Relaxed surfaces of Ba2WO5 (Pca21)

Miller indices refer to the conventional cell with roughly a = 8.5 Å, b = 8.6 Å, c = 7.8 Å. A slab's termination, or an adsorbate's site, needn't be the most stable one. Unless it was free, the lattice is the bulk crystal's, which may come from another functional.

A (110) slab (16 Ba, 40 O and 8 W atoms), relaxed in r2SCAN with the first 20 atoms held:
64
Lattice="7.7871 0 0 0 12.1263 0 0 0 27.8891" pbc="T T F"
O 1.742 1.553 12.222
O 5.938 4.251 12.235
O 5.626 7.625 12.201
O 1.478 10.35 12.199
O 5.635 1.603 12.273
O 1.478 4.198 12.287
O 1.733 7.687 12.264
O 5.938 10.298 12.252
Ba 7.778 2.753 13.919
Ba 0 9.071 13.927
Ba 3.885 3.017 13.97
Ba 3.893 8.826 13.962
O 5.372 1.572 15.602
O 1.742 4.167 15.616
O 2.045 7.599 15.637
O 5.626 10.21 15.625
O 2.045 1.519 15.654
O 5.635 4.217 15.667
O 5.372 7.547 15.69
O 1.733 10.271 15.688
Ba 3.762 9.099 8.247
Ba 3.764 2.97 8.266
O 2.127 1.594 9.601
O 5.317 1.585 9.634
O 1.958 4.306 9.618
O 5.463 4.266 9.616
O 2.144 7.659 9.616
O 5.304 7.694 9.585
O 1.956 10.359 9.564
O 5.476 10.365 9.625
O 7.655 8.812 10.64
Ba 0.038 11.996 10.583
O 7.655 2.743 10.654
Ba 0.019 5.927 10.752
W 5.85 2.91 10.916
W 1.922 9.013 10.94
W 5.851 8.989 10.896
W 1.919 2.933 10.956
Ba 3.876 5.973 11.015
O 3.74 3.108 11.23
O 3.74 9.195 11.224
Ba 3.873 12.036 11.156
O 7.634 2.662 16.659
Ba 7.766 5.861 16.733
O 7.633 8.702 16.665
W 5.812 2.837 16.933
W 5.815 8.883 16.95
Ba 7.77 11.923 16.874
W 1.956 2.86 16.973
W 1.958 8.907 16.993
Ba 3.913 11.969 17.137
O 3.762 3.027 17.235
O 3.762 9.084 17.249
Ba 3.931 5.901 17.306
O 1.57 1.505 18.273
O 5.852 1.464 18.271
O 1.424 4.185 18.255
O 6.021 4.176 18.288
O 1.582 7.532 18.264
O 5.849 7.538 18.326
O 1.411 10.202 18.304
O 6.037 10.237 18.273
Ba 7.657 2.8 19.623
Ba 7.656 8.798 19.642

A (110) slab (16 Ba, 40 O and 8 W atoms), relaxed in r2SCAN with the first 28 atoms held:
64
Lattice="7.7871 0 0 0 12.1263 0 0 0 28.19" pbc="T T F"
O 5.372 1.572 12.722
O 1.742 4.167 12.736
O 5.626 10.21 12.744
O 2.045 1.519 12.773
O 5.635 4.217 12.786
O 5.372 7.547 12.809
O 2.045 7.599 12.757
O 1.733 10.271 12.807
O 7.648 2.603 13.85
O 7.648 8.658 13.858
Ba 7.778 5.845 13.962
Ba 3.893 11.951 13.973
W 5.84 2.832 14.073
W 1.946 2.858 14.1
W 1.946 8.904 14.117
W 5.84 8.878 14.09
Ba 3.885 5.891 14.228
Ba 0 11.911 14.217
O 3.754 3.077 14.332
O 3.754 9.133 14.34
O 1.733 1.526 15.446
O 5.626 1.465 15.383
O 5.938 4.137 15.433
O 1.478 4.189 15.381
O 1.742 7.519 15.404
O 5.938 10.217 15.417
O 5.635 7.568 15.454
O 1.478 10.163 15.468
O 0.468 6.222 7.865
O 3.252 0.257 8.138
Ba 5.698 6.134 8.408
Ba 5.805 0.079 8.672
W 1.774 5.703 8.94
W 1.906 11.734 9.086
O 5.704 2.446 9.333
O 3.201 6.707 9.339
O 5.908 8.384 9.392
O 1.768 4.034 9.54
O 5.876 9.845 9.483
O 1.929 10.02 9.536
O 5.773 3.894 9.551
O 0.511 0.58 9.656
Ba 7.707 2.835 11.049
Ba 3.877 8.836 11.032
Ba 3.819 3.038 11.109
Ba 7.782 8.993 11.099
Ba 3.889 2.743 17.091
Ba 7.713 8.698 17.081
Ba 3.813 8.901 17.141
Ba 7.771 2.9 17.158
O 4.404 11.156 18.534
O 1.879 7.842 18.639
O 5.823 1.715 18.654
O 1.983 1.891 18.707
O 5.662 7.702 18.65
O 2.014 3.352 18.798
O 7.095 5.029 18.851
O 1.81 9.29 18.857
W 5.799 0.002 19.104
W 5.668 6.033 19.25
Ba 1.911 11.657 19.518
Ba 1.804 5.602 19.782
O 7.146 11.479 20.052
O 4.361 5.514 20.325

A (101) slab (16 Ba, 40 O and 8 W atoms), relaxed in r2SCAN with the first 26 atoms held:
64
Lattice="8.6433 0 0 0 11.5317 0 0 0 27.5816" pbc="T T F"
O 8.364 4.828 12.249
O 4.58 4.892 12.202
O 4.063 10.606 12.249
O 0.28 10.659 12.189
Ba 4.245 2.198 12.295
Ba 8.543 7.942 12.327
Ba 8.543 2.068 12.426
W 6.47 4.991 12.389
Ba 4.245 7.8 12.445
W 2.173 10.784 12.364
O 6.42 3.313 13.291
O 2.166 0.709 13.481
O 6.42 8.693 13.643
O 2.149 9.46 13.709
O 6.477 5.976 13.938
O 2.149 3.311 14.061
O 0.28 1.691 15.12
O 4.063 1.756 15.073
O 4.58 7.47 15.121
O 8.364 7.522 15.061
Ba 0.1 4.805 15.199
W 6.47 7.647 15.236
Ba 4.398 10.593 15.167
W 2.173 1.854 15.26
Ba 4.398 4.663 15.317
Ba 0.1 10.463 15.298
O 6.497 3.428 7.908
O 2.195 9.321 8.212
O 6.546 0.464 8.603
O 2.207 6.154 9.016
W 6.502 2.228 9.219
W 2.175 7.99 9.411
Ba 0.153 10.894 9.419
Ba 4.611 5.292 9.465
Ba 4.318 10.791 9.505
Ba 8.494 5.171 9.574
O 0.306 7.831 9.633
O 4.05 7.872 9.691
O 4.755 1.897 9.771
O 8.261 1.984 9.807
O 6.458 3.619 10.618
O 2.222 0.131 10.658
O 6.516 6.307 11.011
O 2.144 8.852 11.08
O 2.227 0.17 16.15
O 6.467 9.034 16.355
O 2.245 5.532 16.455
O 6.57 0.089 16.612
O 6.489 6.296 16.566
O 2.155 2.837 16.746
O 0.281 4.434 17.796
O 4.605 10.289 17.801
O 4.036 4.293 17.903
O 8.359 10.144 17.88
Ba 4.349 7.522 18.016
Ba 8.593 1.777 18.069
W 6.491 10.456 18.13
Ba 4.111 1.576 18.236
W 2.17 4.6 18.161
Ba 8.442 7.385 18.17
O 6.404 8.747 18.985
O 2.164 6.117 19.142
O 2.068 3.065 19.233
O 6.481 0.289 19.304

A (100) slab (16 Ba, 40 O and 8 W atoms), relaxed in r2SCAN with the first 30 atoms held:
64
Lattice="7.7871 0 0 0 8.6433 0 0 0 32.6639" pbc="T T F"
Ba 0 0.1 12.153
O 5.372 6.42 12.34
O 2.045 6.494 12.339
O 7.648 6.477 13.868
O 1.742 4.58 14.17
O 5.635 4.58 14.241
W 1.946 6.47 14.224
W 5.84 6.47 14.187
O 1.733 8.364 14.25
O 5.626 8.364 14.162
O 3.754 6.477 14.544
O 1.478 6.42 16.071
O 5.938 6.494 16.072
Ba 7.778 4.245 16.221
Ba 3.893 0.1 16.259
Ba 3.885 4.398 16.443
Ba 0 8.543 16.405
O 2.045 2.149 16.592
O 5.372 2.223 16.593
O 7.648 2.166 18.12
O 5.626 0.28 18.414
W 5.84 2.173 18.44
O 1.742 4.063 18.423
O 1.733 0.28 18.502
W 1.946 2.173 18.477
O 5.635 4.063 18.494
O 3.754 2.166 18.796
O 5.938 2.149 20.324
O 1.478 2.223 20.324
Ba 3.893 8.543 20.511
Ba 7.663 0.555 7.932
Ba 3.786 3.877 7.967
O 1.843 2.18 8.061
O 5.625 2.152 8.06
O 1.383 0.317 9.937
O 7.658 2.561 9.868
O 6.075 0.338 9.983
W 1.959 2.126 9.983
W 5.858 2.225 9.988
O 2.162 4.011 9.991
O 5.273 4.027 9.956
O 3.765 1.81 10.069
O 1.647 2.175 11.844
O 5.775 2.206 11.861
Ba 0.102 4.449 11.916
Ba 3.933 8.497 11.964
Ba 3.886 4.196 12.22
Ba 7.779 4.448 20.444
Ba 0.04 0.146 20.7
Ba 3.996 4.195 20.748
O 1.881 6.437 20.803
O 5.541 6.468 20.82
O 7.658 6.833 22.595
O 1.379 4.616 22.708
O 6.056 4.632 22.673
W 1.965 6.419 22.675
W 5.852 6.517 22.681
O 2.181 8.305 22.68
O 5.277 8.326 22.727
O 3.765 6.083 22.796
O 1.731 6.492 24.604
O 5.736 6.464 24.603
Ba 7.68 4.766 24.697
Ba 3.769 8.088 24.731

A (011) slab (16 Ba, 40 O and 8 W atoms), relaxed in r2SCAN with the first 26 atoms held:
64
Lattice="8.5053 0 0 0 11.6338 0 0 0 27.2499" pbc="T T F"
O 0.261 1.174 11.828
O 8.244 7.084 11.912
W 2.108 0.899 12.21
Ba 8.432 3.741 12.151
W 6.397 6.733 12.226
Ba 4.142 9.581 12.16
O 3.993 0.85 12.299
Ba 4.179 3.89 12.285
O 4.513 6.649 12.283
Ba 8.394 9.695 12.263
O 2.082 2.448 13.318
O 6.344 8.274 13.339
O 6.717 5.518 13.564
O 1.788 11.327 13.557
O 6.335 2.863 13.693
O 2.091 8.659 13.685
O 3.992 10.202 14.721
O 4.514 4.478 14.805
Ba 4.326 1.135 15.044
W 6.36 4.127 15.118
Ba 0.111 6.975 15.053
W 2.145 9.926 15.102
Ba 0.073 1.284 15.178
O 8.245 4.043 15.176
Ba 4.364 7.089 15.155
O 0.26 9.878 15.192
O 3.355 4.145 8.097
O 5.139 9.953 8.121
O 2.148 1.691 8.279
O 6.394 7.493 8.279
O 8.191 9.443 8.833
O 0.325 3.649 8.883
W 2.104 3.358 9.119
W 6.413 9.166 9.11
Ba 0.137 0.374 9.296
Ba 4.21 0.44 9.416
Ba 4.391 6.189 9.364
Ba 8.467 6.279 9.38
O 2.184 4.889 10.337
O 6.378 10.696 10.328
O 5.888 8.177 10.648
O 2.624 2.363 10.654
O 6.433 5.393 10.778
O 2.147 11.194 10.759
O 6.414 5.664 16.24
O 2.161 11.471 16.215
O 6.457 0.307 16.393
O 6.057 2.939 16.415
O 2.181 6.103 16.399
O 2.457 8.751 16.412
O 0.294 7.481 17.574
O 8.202 1.778 17.67
O 4.473 1.358 17.778
O 4.029 7.224 17.873
Ba 0.005 10.072 17.903
W 6.356 1.369 18.023
Ba 4.258 4.406 17.956
Ba 8.321 4.401 17.999
W 2.148 7.171 18.024
Ba 4.068 10.326 18.092
O 6.253 2.998 18.971
O 2.113 8.809 18.963
O 1.981 5.733 19.101
O 6.48 11.56 19.1
